Relaxed structures from a DFT study of the gas-phase abstraction MoO2Br2 + SiH3 → MoO2Br + SiH3Br

They can include metastable forms and fragments. Learned potentials proposed many of the starting structures.

An intermediate (2 Br, 3 H, 1 Mo, 2 O and 1 Si atoms, doublet), relaxed in ωB97X-D3(BJ):
9
pbc="F F F"
Mo 0.341 -0.041 1.649
Br -1.031 0.988 3.402
Br -1.649 -0.005 -0.014
O 1.47 0.967 0.897
O 0.825 -1.619 1.972
Si -0.162 -0.06 -1.753
H 0.418 1.289 -1.819
H 0.792 -1.129 -1.412
H -1.003 -0.39 -2.922

An intermediate (2 Br, 3 H, 1 Mo, 2 O and 1 Si atoms, doublet), relaxed in ωB97X-D3(BJ):
9
pbc="F F F"
Mo 1.676 1.129 -0.435
Br -0.6 1.137 0.829
Br 1.266 -1.168 -1.237
O 1.662 2.267 -1.672
O 2.952 1.223 0.654
Si -1.578 -0.909 0.479
H -0.707 -1.927 1.081
H -2.821 -0.718 1.259
H -1.85 -1.033 -0.959
